Relaxed structures from a DFT study of Cu on Si's site at the C core of the basal 90° Shockley partial in SiC (P63mc)

They can include metastable forms and reference structures, such as a clean host or a free molecule. Learned potentials proposed many of the starting structures, and made any amorphous part.

The defect in the dipole's cell (C448CuSi447, charge -1), relaxed in r2SCAN:
896
Lattice="19.5527 -20.1928 -1.5565 17.7566 20.1928 1.5522 0 0 12.3107" pbc="T T T"
C 8.881 -5.496 -0.051
Cu 8.91 -2.224 -0.092
C 17.578 -17.964 -0.016
Si 19.371 -17.342 -0.012
C 19.455 -15.448 -0.013
Si 15.939 -14.793 -0.011
Si 21.244 -14.825 -0.015
C 15.969 -12.903 -0.011
C 21.283 -12.921 -0.015
Si 14.204 -12.27 -0.009
Si 19.512 -12.287 -0.013
Si 24.854 -12.313 -0.023
C 14.203 -10.398 -0.009
C 19.52 -10.395 -0.011
C 24.865 -10.4 -0.016
Si 12.426 -9.781 -0.009
Si 17.741 -9.763 -0.009
Si 23.084 -9.757 -0.013
Si 28.433 -9.763 -0.018
C 12.408 -7.909 -0.011
C 17.72 -7.871 -0.006
C 23.076 -7.846 -0.009
C 28.441 -7.832 -0.01
Si 8.882 -7.339 -0.031
Si 14.166 -7.273 -0.006
Si 19.488 -7.24 -0.007
Si 24.857 -7.2 -0.009
Si 30.233 -7.207 -0.018
C 14.126 -5.398 -0.001
C 19.436 -5.35 -0.005
C 24.829 -5.287 -0.003
C 30.259 -5.289 -0.021
Si 5.409 -4.817 -0.018
Si 10.616 -4.828 0.011
Si 15.869 -4.744 -0.002
Si 21.201 -4.706 -0.007
Si 32.08 -4.69 -0.012
Si 26.618 -4.619 0.031
C 5.48 -2.934 -0.024
C 15.775 -2.854 0.003
C 21.088 -2.811 -0.01
C 32.161 -2.783 -0.017
Si 13.982 -2.255 0.009
Si 3.791 -2.244 0.008
Si 19.267 -2.198 -0.004
Si 24.642 -2.116 0.013
Si 30.374 -2.107 -0.029
C 13.804 -0.364 0.027
C 19.06 -0.312 -0.002
C 36.009 -0.303 -0.008
C 10.7 -2.994 0.05
C 26.564 -2.684 0.092
C 4.056 -0.349 0.062
Si 5.944 0.23 0.111
Si 12.018 0.234 0.062
Si 27.17 0.538 0.372
Si 9.425 0.142 1.16
C 8.037 -3.13 1.44
Si 25.08 0.535 1.404
C 8.972 2.07 1.392
C 20.231 -17.98 1.529
C 22.12 -15.467 1.525
C 16.806 -15.431 1.526
Si 23.922 -14.855 1.516
Si 18.585 -14.807 1.525
C 13.326 -12.881 1.53
C 18.622 -12.911 1.526
C 23.954 -12.941 1.517
Si 16.856 -12.279 1.527
Si 22.179 -12.297 1.523
C 11.549 -10.408 1.531
C 16.859 -10.396 1.529
C 22.191 -10.395 1.526
C 27.539 -10.41 1.52
Si 9.771 -9.803 1.527
Si 15.082 -9.771 1.53
Si 20.408 -9.762 1.529
Si 25.76 -9.757 1.523
C 9.763 -7.943 1.517
C 15.061 -7.889 1.531
C 20.391 -7.862 1.531
C 25.761 -7.833 1.529
Si 11.523 -7.312 1.532
Si 16.821 -7.253 1.533
Si 22.166 -7.226 1.53
Si 27.548 -7.189 1.534
C 6.236 -5.486 1.522
C 11.504 -5.455 1.54
C 16.772 -5.369 1.536
C 22.119 -5.331 1.532
C 27.556 -5.269 1.546
Si 8.014 -4.911 1.487
Si 13.236 -4.776 1.54
Si 18.525 -4.725 1.534
Si 23.892 -4.677 1.534
Si 29.383 -4.656 1.532
C 2.881 -2.873 1.539
C 18.415 -2.832 1.536
C 23.777 -2.782 1.536
C 29.453 -2.759 1.533
Si 6.392 -2.395 1.513
Si 11.406 -2.297 1.548
Si 16.61 -2.216 1.544
Si 21.939 -2.175 1.534
Si 33.115 -2.173 1.526
C 1.343 -0.318 1.547
C 21.695 -0.293 1.531
C 33.358 -0.28 1.5
Si 19.896 0.328 1.541
Si 35.161 0.337 1.522
Si 29.926 0.396 1.524
C 3.354 2.192 1.545
C 14.387 2.18 1.548
C 19.727 2.22 1.542
Si 10.753 2.744 1.505
Si 5.186 2.789 1.535
Si 16.156 2.822 1.545
Si 21.47 2.865 1.54
Si 31.858 2.896 1.544
C 5.25 4.694 1.529
C 10.687 4.653 1.526
C 16.07 4.713 1.541
C 21.398 4.749 1.546
C 31.921 4.781 1.544
Si 7.059 5.3 1.501
Si 12.469 5.312 1.536
Si 17.839 5.355 1.542
Si 28.426 5.46 1.55
C 7.078 7.226 1.522
C 12.443 7.225 1.538
C 17.799 7.251 1.543
C 23.119 7.282 1.549
C 28.426 7.323 1.546
Si 10.654 7.851 1.535
Si 16.014 7.87 1.542
Si 21.342 7.887 1.545
C 10.657 9.771 1.54
C 16.006 9.765 1.543
C 21.327 9.762 1.543
C 26.643 9.776 1.542
Si 14.229 10.402 1.543
Si 19.557 10.396 1.544
Si 24.868 10.387 1.542
C 24.865 12.249 1.538
C 14.249 12.308 1.546
C 19.568 12.285 1.544
Si 16.039 12.929 1.546
Si 21.345 12.898 1.543
C 16.092 14.823 1.548
C 21.383 14.777 1.544
Si 17.89 15.449 1.549
C 13.188 -2.89 1.563
Si 27.661 -2.093 1.608
C 11.179 -0.411 1.582
C 16.4 -0.33 1.56
Si 3.156 0.297 1.56
Si 14.578 0.285 1.584
C 30.083 2.289 1.559
C 24.912 2.386 1.552
Si 26.663 2.992 1.603
C 26.666 4.847 1.575
Si 23.148 5.404 1.552
Si 26.651 7.919 1.551
C 17.999 17.345 1.554
Si 16.254 17.994 1.551
C 6.748 -0.544 1.744
C 28.156 -0.239 1.738
C 8.28 -0.555 2.448
Si 8.803 -2.399 2.892
C 8.883 -5.507 3.044
Si 24.683 -2.12 3.045
C 24.412 -0.238 3.002
C 30.819 -0.248 3.015
Si 22.556 0.36 3.05
Si 7.945 2.702 2.957
C 7.956 4.634 3.017
C 17.574 -17.963 3.064
Si 19.367 -17.341 3.066
C 19.452 -15.447 3.064
Si 15.95 -14.78 3.067
Si 21.242 -14.824 3.062
C 15.977 -12.895 3.068
C 21.282 -12.921 3.062
Si 14.208 -12.273 3.07
Si 19.511 -12.287 3.065
Si 24.856 -12.315 3.054
C 14.206 -10.402 3.07
C 19.519 -10.395 3.068
C 24.867 -10.401 3.062
Si 12.429 -9.789 3.069
Si 17.74 -9.765 3.069
Si 23.084 -9.758 3.065
Si 28.432 -9.762 3.062
C 12.416 -7.922 3.066
C 17.719 -7.873 3.071
C 23.076 -7.846 3.068
C 28.441 -7.832 3.073
Si 8.885 -7.35 3.059
Si 14.169 -7.278 3.07
Si 19.487 -7.241 3.071
Si 24.858 -7.201 3.068
Si 30.233 -7.207 3.074
C 14.133 -5.404 3.073
C 19.435 -5.352 3.073
C 24.832 -5.29 3.07
C 30.261 -5.289 3.083
Si 5.407 -4.824 3.066
Si 10.613 -4.83 3.061
Si 15.872 -4.744 3.077
Si 21.199 -4.708 3.072
Si 32.086 -4.697 3.074
Si 26.621 -4.622 3.076
C 5.484 -2.947 3.072
C 10.581 -2.937 3.074
C 15.781 -2.851 3.087
C 21.082 -2.816 3.072
C 32.18 -2.802 3.078
C 26.572 -2.689 3.079
Si 3.783 -2.254 3.077
Si 13.989 -2.246 3.096
Si 19.264 -2.199 3.076
Si 30.411 -2.111 3.069
C 3.971 -0.354 3.103
C 13.708 -0.362 3.14
C 19.051 -0.315 3.074
C 35.998 -0.302 3.073
Si 5.771 0.223 3.131
Si 0.504 0.32 3.089
Si 17.251 0.311 3.087
Si 32.563 0.362 3.051
C 6.07 2.121 3.056
C 11.667 2.124 3.082
C 17.074 2.205 3.081
C 22.356 2.246 3.082
C 32.71 2.256 3.076
C 27.527 2.377 3.149
Si 2.489 2.827 3.087
Si 13.455 2.783 3.086
Si 18.827 2.844 3.079
Si 24.072 2.93 3.102
Si 34.485 2.872 3.075
Si 29.277 3 3.094
C 13.379 4.683 3.078
C 18.743 4.73 3.081
C 24.032 4.8 3.102
C 29.3 4.852 3.084
Si 9.759 5.273 3.059
Si 15.158 5.335 3.081
Si 20.502 5.374 3.083
Si 25.783 5.446 3.109
Si 31.07 5.439 3.083
C 9.758 7.206 3.071
C 15.123 7.239 3.081
C 20.463 7.261 3.084
C 25.77 7.311 3.094
Si 7.978 7.859 3.065
Si 13.333 7.859 3.08
Si 18.684 7.878 3.082
Si 23.994 7.904 3.088
Si 29.31 7.923 3.085
C 13.331 9.767 3.081
C 18.671 9.764 3.082
C 23.982 9.768 3.082
Si 11.553 10.418 3.079
Si 16.898 10.399 3.082
Si 22.208 10.386 3.083
C 11.567 12.343 3.084
C 16.916 12.297 3.084
C 22.208 12.259 3.082
Si 18.698 12.918 3.084
Si 23.982 12.857 3.077
Si 13.365 12.951 3.083
C 18.749 14.806 3.087
C 13.409 14.851 3.085
Si 20.537 15.426 3.085
Si 15.22 15.467 3.086
C 15.324 17.366 3.087
Si 18.909 17.977 3.092
Si 11.825 0.224 3.18
Si 27.876 0.565 3.444
Si 8.348 0.197 4.272
C 8.061 -3.013 4.509
Si 29.97 0.541 4.473
C 8.8 2.075 4.49
C 20.23 -17.978 4.603
C 22.119 -15.465 4.599
C 16.804 -15.433 4.605
Si 23.921 -14.852 4.59
Si 18.584 -14.809 4.605
C 13.323 -12.888 4.609
C 18.622 -12.912 4.605
C 23.953 -12.939 4.593
Si 16.856 -12.279 4.607
Si 22.179 -12.297 4.6
C 11.551 -10.41 4.609
C 16.859 -10.396 4.609
C 22.191 -10.395 4.604
C 27.538 -10.411 4.597
Si 9.773 -9.809 4.607
Si 15.082 -9.771 4.609
Si 20.408 -9.761 4.606
Si 25.76 -9.756 4.601
C 9.767 -7.953 4.598
C 15.061 -7.888 4.611
C 20.392 -7.86 4.609
C 25.76 -7.831 4.607
Si 11.526 -7.319 4.599
Si 16.821 -7.254 4.611
Si 22.169 -7.223 4.608
Si 27.543 -7.18 4.612
C 6.254 -5.466 4.601
C 11.507 -5.457 4.596
C 16.772 -5.37 4.615
C 22.126 -5.326 4.61
C 27.533 -5.245 4.625
Si 8.022 -4.872 4.566
Si 13.245 -4.795 4.612
Si 18.525 -4.726 4.613
Si 23.903 -4.67 4.607
Si 29.338 -4.605 4.609
C 2.882 -2.867 4.618
C 13.186 -2.915 4.622
C 18.417 -2.833 4.617
C 23.811 -2.767 4.6
C 29.336 -2.63 4.605
Si 11.414 -2.365 4.634
Si 6.379 -2.312 4.601
Si 16.616 -2.216 4.623
Si 21.951 -2.173 4.604
Si 33.125 -2.174 4.608
C 1.356 -0.318 4.636
C 16.412 -0.329 4.625
C 21.697 -0.293 4.58
C 33.359 -0.281 4.606
Si 14.6 0.288 4.64
Si 19.896 0.328 4.602
Si 35.158 0.338 4.615
Si 25.12 0.387 4.601
C 3.368 2.187 4.628
C 14.403 2.183 4.621
C 19.723 2.22 4.617
C 24.959 2.285 4.634
C 30.141 2.391 4.622
Si 10.685 2.682 4.591
Si 5.206 2.774 4.617
Si 16.164 2.825 4.62
Si 21.464 2.865 4.618
Si 31.892 2.938 4.617
C 10.656 4.62 4.605
C 5.257 4.683 4.608
C 16.075 4.715 4.618
C 21.395 4.75 4.622
C 31.941 4.81 4.619
Si 7.065 5.288 4.58
Si 12.453 5.295 4.613
Si 17.842 5.357 4.62
Si 23.142 5.417 4.629
Si 28.426 5.449 4.633
C 7.08 7.219 4.599
C 12.436 7.216 4.616
C 17.8 7.252 4.621
C 23.115 7.289 4.627
C 28.427 7.316 4.626
Si 10.652 7.852 4.611
Si 16.015 7.871 4.619
Si 21.34 7.89 4.624
Si 26.652 7.916 4.629
C 10.657 9.772 4.616
C 16.006 9.765 4.62
C 21.325 9.763 4.623
C 26.644 9.773 4.621
Si 14.229 10.404 4.62
Si 19.556 10.396 4.622
Si 24.867 10.383 4.622
C 24.865 12.247 4.617
C 14.249 12.311 4.622
C 19.567 12.284 4.623
Si 16.039 12.93 4.623
Si 21.344 12.896 4.621
C 16.092 14.825 4.625
C 21.381 14.775 4.624
Si 17.89 15.45 4.626
C 17.998 17.349 4.63
Si 16.25 17.994 4.628
Si 27.38 -2.065 4.674
C 6.598 -0.411 4.674
Si 3.18 0.294 4.659
Si 26.669 2.974 4.677
C 26.663 4.834 4.651
C 11.032 -0.531 4.827
C 26.895 -0.233 4.8
C 9.492 -0.554 5.501
Si 8.971 -2.388 5.974
C 17.579 -17.964 6.14
Si 19.371 -17.342 6.143
C 19.455 -15.448 6.143
Si 15.939 -14.793 6.144
Si 21.245 -14.825 6.14
C 15.97 -12.903 6.145
C 21.284 -12.921 6.14
Si 14.205 -12.271 6.146
Si 19.512 -12.288 6.143
Si 24.853 -12.313 6.132
C 14.204 -10.399 6.147
C 19.52 -10.395 6.145
C 24.865 -10.4 6.139
Si 12.427 -9.785 6.148
Si 17.741 -9.763 6.147
Si 23.083 -9.757 6.143
Si 28.432 -9.763 6.138
C 12.41 -7.913 6.147
C 17.72 -7.871 6.149
C 23.076 -7.846 6.146
C 28.441 -7.832 6.146
Si 8.883 -7.349 6.13
Si 19.488 -7.24 6.149
Si 24.857 -7.199 6.147
Si 30.233 -7.207 6.138
C 8.888 -5.504 6.106
C 30.259 -5.289 6.134
Si 10.641 -4.882 6.149
Si 5.408 -4.812 6.137
Si 21.201 -4.707 6.148
Si 32.08 -4.689 6.143
C 5.483 -2.929 6.13
C 21.089 -2.811 6.146
C 32.161 -2.783 6.138
Si 30.374 -2.107 6.126
C 24.235 -0.262 6.104
C 36.008 -0.303 6.147
C 30.641 -0.216 6.079
Si 22.492 0.35 6.13
Si 32.496 0.372 6.124
C 11.694 2.124 6.134
Si 7.956 2.717 6.078
Si 13.469 2.795 6.149
C 7.959 4.644 6.117
Si 9.76 5.281 6.139
C 9.759 7.211 6.149
Si 7.978 7.86 6.142
Si 14.168 -7.278 6.151
C 14.129 -5.402 6.156
C 19.437 -5.351 6.151
C 24.829 -5.287 6.153
Si 15.872 -4.746 6.155
Si 26.618 -4.619 6.186
C 10.654 -3.051 6.158
C 15.777 -2.855 6.161
C 26.564 -2.684 6.247
Si 13.988 -2.252 6.165
Si 3.786 -2.242 6.16
Si 19.269 -2.198 6.153
Si 24.642 -2.116 6.168
C 13.792 -0.363 6.181
C 4.051 -0.347 6.217
C 19.062 -0.312 6.153
Si 11.995 0.229 6.218
Si 0.498 0.322 6.163
Si 17.248 0.312 6.165
C 6.1 2.137 6.172
C 17.073 2.205 6.161
C 22.348 2.245 6.152
C 32.698 2.258 6.155
C 27.515 2.354 6.228
Si 2.486 2.832 6.161
Si 18.828 2.841 6.159
Si 24.067 2.934 6.156
Si 29.269 2.948 6.177
Si 34.482 2.869 6.157
C 13.385 4.69 6.153
C 18.743 4.729 6.159
C 24.029 4.802 6.161
C 29.294 4.821 6.17
Si 15.162 5.339 6.155
Si 20.502 5.373 6.162
Si 25.783 5.444 6.183
Si 31.064 5.427 6.161
C 15.125 7.241 6.157
C 20.464 7.261 6.163
C 25.77 7.309 6.171
Si 13.335 7.859 6.154
Si 18.684 7.878 6.161
Si 23.994 7.903 6.166
Si 29.311 7.923 6.163
C 13.333 9.765 6.157
C 18.671 9.764 6.161
C 23.982 9.767 6.162
Si 11.555 10.413 6.157
Si 16.898 10.399 6.16
Si 22.211 10.39 6.161
C 11.573 12.332 6.162
C 16.916 12.297 6.162
C 22.214 12.267 6.16
Si 13.368 12.948 6.163
Si 18.698 12.919 6.162
Si 23.991 12.865 6.156
C 13.415 14.848 6.167
C 18.748 14.808 6.164
Si 20.537 15.429 6.163
Si 15.223 15.466 6.165
C 15.33 17.364 6.167
Si 18.909 17.979 6.172
Si 5.932 0.234 6.264
Si 27.17 0.538 6.527
Si 9.41 0.206 7.336
C 8.068 -3.019 7.511
Si 8.029 -4.865 7.626
Si 25.08 0.535 7.56
C 8.975 2.101 7.554
C 20.231 -17.98 7.685
C 22.12 -15.467 7.68
C 16.806 -15.431 7.682
Si 23.922 -14.855 7.672
Si 18.585 -14.808 7.681
C 13.325 -12.88 7.686
C 18.623 -12.911 7.681
C 23.954 -12.941 7.673
Si 16.856 -12.279 7.683
Si 22.179 -12.297 7.678
C 11.548 -10.406 7.688
C 16.859 -10.396 7.685
C 22.191 -10.395 7.682
C 27.539 -10.41 7.676
Si 9.77 -9.801 7.686
Si 15.082 -9.771 7.687
Si 20.408 -9.762 7.684
Si 25.76 -9.756 7.679
C 9.762 -7.939 7.678
C 15.061 -7.89 7.689
C 20.391 -7.862 7.687
C 25.761 -7.833 7.684
Si 11.524 -7.314 7.693
Si 16.821 -7.254 7.689
Si 22.166 -7.226 7.686
Si 27.548 -7.189 7.689
C 6.253 -5.452 7.676
C 11.504 -5.455 7.7
C 16.772 -5.369 7.693
C 22.119 -5.331 7.688
C 27.556 -5.269 7.702
Si 13.236 -4.781 7.695
Si 18.525 -4.725 7.691
Si 23.892 -4.677 7.69
Si 29.383 -4.656 7.688
C 2.872 -2.871 7.687
C 13.167 -2.891 7.702
C 18.415 -2.832 7.692
C 23.777 -2.782 7.692
C 29.454 -2.759 7.688
Si 6.364 -2.363 7.679
Si 11.389 -2.306 7.695
Si 16.611 -2.215 7.7
Si 21.94 -2.175 7.69
Si 33.115 -2.173 7.681
C 11.161 -0.413 7.739
C 1.34 -0.316 7.701
C 16.403 -0.329 7.711
C 21.696 -0.293 7.687
C 33.358 -0.28 7.655
Si 3.152 0.3 7.715
Si 14.584 0.286 7.733
Si 19.897 0.328 7.696
Si 35.161 0.337 7.678
Si 29.926 0.395 7.68
C 3.353 2.194 7.699
C 14.389 2.181 7.7
C 19.728 2.221 7.697
C 30.083 2.289 7.714
C 24.912 2.386 7.708
Si 5.185 2.793 7.689
Si 10.758 2.76 7.661
Si 16.157 2.823 7.699
Si 21.471 2.865 7.696
Si 31.858 2.895 7.699
C 5.249 4.697 7.683
C 10.691 4.664 7.68
C 16.071 4.715 7.696
C 21.398 4.749 7.701
C 26.666 4.847 7.731
C 31.921 4.781 7.699
Si 7.058 5.304 7.657
Si 12.471 5.317 7.691
Si 17.84 5.356 7.698
Si 23.148 5.404 7.708
Si 28.426 5.46 7.706
C 7.078 7.228 7.678
C 12.445 7.228 7.694
C 17.799 7.251 7.699
C 23.119 7.282 7.705
C 28.426 7.324 7.702
Si 10.655 7.853 7.69
Si 16.014 7.871 7.697
Si 21.342 7.888 7.701
Si 26.65 7.918 7.708
C 10.657 9.772 7.695
C 16.006 9.765 7.699
C 21.328 9.764 7.7
C 26.643 9.775 7.701
Si 14.229 10.402 7.698
Si 19.558 10.397 7.7
Si 24.867 10.386 7.7
C 14.249 12.309 7.701
C 19.569 12.286 7.7
C 24.864 12.25 7.696
Si 16.039 12.93 7.701
Si 21.347 12.9 7.699
C 16.092 14.824 7.704
C 21.385 14.78 7.699
Si 17.889 15.45 7.704
C 17.995 17.346 7.706
Si 16.252 17.995 7.705
Si 27.661 -2.093 7.763
Si 26.663 2.992 7.759
C 6.732 -0.521 7.89
C 28.156 -0.239 7.894
C 8.254 -0.517 8.576
Si 8.784 -2.354 9.076
Si 7.946 2.712 9.115
C 17.574 -17.963 9.22
Si 19.368 -17.341 9.222
C 19.452 -15.448 9.22
Si 15.949 -14.779 9.222
Si 21.242 -14.824 9.218
C 15.976 -12.895 9.223
C 21.282 -12.921 9.217
Si 14.207 -12.272 9.226
Si 19.511 -12.287 9.221
Si 24.856 -12.315 9.21
C 14.204 -10.399 9.226
C 19.519 -10.395 9.223
C 24.867 -10.401 9.217
Si 12.428 -9.784 9.228
Si 17.74 -9.765 9.225
Si 23.084 -9.758 9.22
Si 28.432 -9.762 9.218
C 12.413 -7.915 9.228
C 17.719 -7.873 9.227
C 23.076 -7.846 9.224
C 28.441 -7.832 9.228
Si 8.879 -7.323 9.212
Si 14.168 -7.275 9.227
Si 19.487 -7.241 9.226
Si 24.858 -7.201 9.224
Si 30.233 -7.207 9.23
C 8.873 -5.467 9.192
C 14.129 -5.4 9.23
C 19.435 -5.352 9.229
C 24.832 -5.29 9.225
C 30.261 -5.289 9.239
Si 5.407 -4.808 9.227
Si 10.606 -4.809 9.222
Si 15.869 -4.743 9.232
Si 21.199 -4.708 9.227
Si 32.086 -4.697 9.229
Si 26.621 -4.622 9.231
C 5.46 -2.934 9.214
C 10.564 -2.916 9.223
C 15.772 -2.85 9.237
C 21.082 -2.816 9.227
C 32.18 -2.802 9.233
C 26.572 -2.689 9.234
Si 3.769 -2.248 9.227
Si 13.975 -2.246 9.247
Si 19.264 -2.199 9.231
Si 24.683 -2.12 9.2
Si 30.412 -2.111 9.225
C 19.051 -0.315 9.228
C 35.998 -0.301 9.228
C 24.412 -0.238 9.157
C 30.819 -0.248 9.17
Si 0.504 0.32 9.245
Si 17.252 0.312 9.24
Si 22.556 0.36 9.205
Si 32.563 0.362 9.207
C 6.069 2.132 9.211
C 11.674 2.13 9.228
C 17.074 2.206 9.236
C 22.356 2.246 9.237
C 32.71 2.256 9.232
Si 2.49 2.828 9.243
Si 13.459 2.787 9.239
Si 18.827 2.844 9.234
Si 34.486 2.872 9.231
Si 29.277 3.001 9.249
C 7.957 4.64 9.175
C 13.382 4.686 9.232
C 18.743 4.731 9.236
C 29.3 4.852 9.24
Si 9.761 5.277 9.215
Si 15.16 5.337 9.236
Si 20.502 5.374 9.239
Si 31.07 5.439 9.238
C 9.759 7.208 9.227
C 15.123 7.241 9.236
C 20.464 7.262 9.239
Si 7.978 7.86 9.221
Si 13.334 7.861 9.235
Si 18.684 7.879 9.237
Si 23.994 7.906 9.244
Si 29.31 7.924 9.242
C 13.331 9.768 9.237
C 18.671 9.765 9.238
C 23.983 9.77 9.239
Si 11.552 10.418 9.235
Si 16.898 10.4 9.238
Si 22.211 10.393 9.239
C 11.567 12.343 9.239
C 16.916 12.297 9.239
C 22.215 12.271 9.238
Si 18.699 12.919 9.24
Si 23.991 12.875 9.234
Si 13.365 12.951 9.239
C 18.749 14.807 9.241
C 13.409 14.851 9.24
Si 20.536 15.428 9.24
Si 15.22 15.467 9.242
C 15.324 17.366 9.242
Si 18.903 17.979 9.244
C 13.723 -0.359 9.283
C 3.965 -0.348 9.258
Si 5.764 0.237 9.289
Si 11.859 0.23 9.318
C 27.527 2.377 9.305
Si 24.072 2.93 9.258
C 24.032 4.8 9.258
Si 25.783 5.446 9.265
C 25.77 7.311 9.25
Si 27.876 0.565 9.599
Si 8.343 0.192 10.376
C 7.994 -2.986 10.586
Si 29.97 0.541 10.628
C 8.802 2.078 10.648
Si 23.921 -14.853 10.747
C 23.953 -12.94 10.749
C 9.764 -7.941 10.746
Si 8.017 -4.81 10.733
C 21.696 -0.293 10.736
Si 10.691 2.68 10.745
Si 7.066 5.288 10.738
C 20.23 -17.978 10.759
C 22.119 -15.465 10.755
C 16.804 -15.433 10.761
Si 18.584 -14.809 10.76
C 13.322 -12.887 10.764
C 18.622 -12.912 10.76
Si 16.856 -12.278 10.763
Si 22.179 -12.297 10.755
C 11.548 -10.407 10.764
C 16.858 -10.395 10.764
C 22.191 -10.395 10.759
C 27.539 -10.412 10.753
Si 9.772 -9.8 10.759
Si 15.082 -9.769 10.765
Si 20.408 -9.761 10.761
Si 25.76 -9.756 10.757
C 15.06 -7.886 10.766
C 20.393 -7.86 10.764
C 25.76 -7.831 10.763
Si 11.519 -7.299 10.759
Si 16.821 -7.253 10.766
Si 22.169 -7.224 10.763
Si 27.543 -7.18 10.768
C 6.255 -5.458 10.758
C 11.493 -5.432 10.761
C 16.771 -5.369 10.769
C 22.126 -5.326 10.765
C 27.534 -5.245 10.781
Si 13.235 -4.782 10.769
Si 18.524 -4.725 10.768
Si 23.903 -4.67 10.763
Si 29.338 -4.605 10.764
C 2.881 -2.866 10.774
C 13.169 -2.908 10.773
C 18.413 -2.833 10.77
C 23.811 -2.767 10.755
C 29.336 -2.631 10.76
Si 6.373 -2.302 10.755
Si 11.381 -2.338 10.808
Si 16.611 -2.216 10.775
Si 21.951 -2.173 10.759
Si 33.126 -2.174 10.764
Si 27.38 -2.065 10.829
C 6.6 -0.397 10.825
C 1.356 -0.317 10.793
C 16.415 -0.329 10.779
C 33.359 -0.281 10.761
Si 3.181 0.294 10.817
Si 14.605 0.288 10.792
Si 19.894 0.328 10.758
Si 35.159 0.338 10.771
Si 25.12 0.387 10.756
C 3.368 2.188 10.784
C 14.403 2.183 10.775
C 19.722 2.22 10.772
C 24.959 2.284 10.789
C 30.141 2.391 10.777
Si 5.206 2.776 10.776
Si 16.164 2.825 10.775
Si 21.464 2.865 10.773
Si 31.892 2.938 10.773
Si 26.669 2.974 10.832
C 10.658 4.619 10.76
C 5.257 4.685 10.765
C 16.075 4.716 10.774
C 21.395 4.75 10.777
C 26.663 4.834 10.806
C 31.94 4.81 10.775
Si 12.454 5.295 10.768
Si 17.842 5.357 10.775
Si 23.141 5.417 10.784
Si 28.426 5.45 10.789
C 7.081 7.219 10.756
C 12.436 7.216 10.771
C 17.8 7.252 10.776
C 23.115 7.29 10.782
C 28.426 7.317 10.782
Si 10.653 7.852 10.767
Si 16.015 7.871 10.775
Si 21.34 7.892 10.779
Si 26.651 7.918 10.786
C 10.657 9.772 10.772
C 16.006 9.766 10.776
C 21.326 9.767 10.777
C 26.642 9.776 10.777
Si 14.229 10.404 10.775
Si 19.557 10.398 10.777
Si 24.868 10.391 10.777
C 14.249 12.312 10.777
C 19.569 12.286 10.778
C 24.866 12.258 10.772
Si 16.039 12.931 10.778
Si 21.346 12.901 10.778
C 16.092 14.825 10.78
C 21.383 14.778 10.777
Si 17.89 15.451 10.781
C 17.997 17.349 10.785
Si 16.25 17.995 10.783
C 11.095 -0.485 10.937
C 26.895 -0.233 10.955
C 9.619 -0.533 11.472
C 30.641 -0.216 12.235
Si 7.957 2.707 12.234
C 24.235 -0.262 12.26
Si 0.499 0.321 12.319
Si 17.245 0.311 12.322
Si 22.491 0.35 12.286
Si 32.496 0.372 12.279
C 6.101 2.135 12.331
C 11.699 2.126 12.29
C 17.071 2.204 12.317
C 22.347 2.245 12.308
C 32.698 2.258 12.31
Si 2.487 2.831 12.317
Si 13.47 2.796 12.305
Si 18.827 2.841 12.314
Si 24.066 2.934 12.311
Si 29.269 2.949 12.332
Si 34.482 2.869 12.312
C 7.96 4.638 12.274
C 13.386 4.691 12.308
C 18.743 4.729 12.315
C 24.029 4.802 12.316
C 29.294 4.821 12.325
Si 9.76 5.276 12.295
Si 15.162 5.339 12.311
Si 20.502 5.373 12.316
Si 25.783 5.444 12.338
Si 31.063 5.428 12.316
C 9.759 7.208 12.304
C 15.125 7.241 12.312
C 20.463 7.261 12.317
C 25.769 7.31 12.326
Si 7.978 7.859 12.298
Si 13.334 7.858 12.31
Si 18.684 7.878 12.316
Si 23.994 7.905 12.321
Si 29.309 7.925 12.318
C 13.333 9.765 12.312
C 18.671 9.764 12.315
C 23.983 9.77 12.315
Si 11.555 10.413 12.312
Si 16.898 10.399 12.315
Si 22.211 10.393 12.316
C 11.573 12.331 12.317
C 16.916 12.298 12.317
C 22.216 12.27 12.315
Si 13.368 12.948 12.318
Si 18.698 12.919 12.317
Si 23.993 12.877 12.313
C 13.415 14.848 12.322
C 18.748 14.808 12.319
Si 20.538 15.43 12.319
Si 15.223 15.466 12.32
C 15.331 17.364 12.323
Si 18.909 17.979 12.328
C 27.515 2.354 12.383
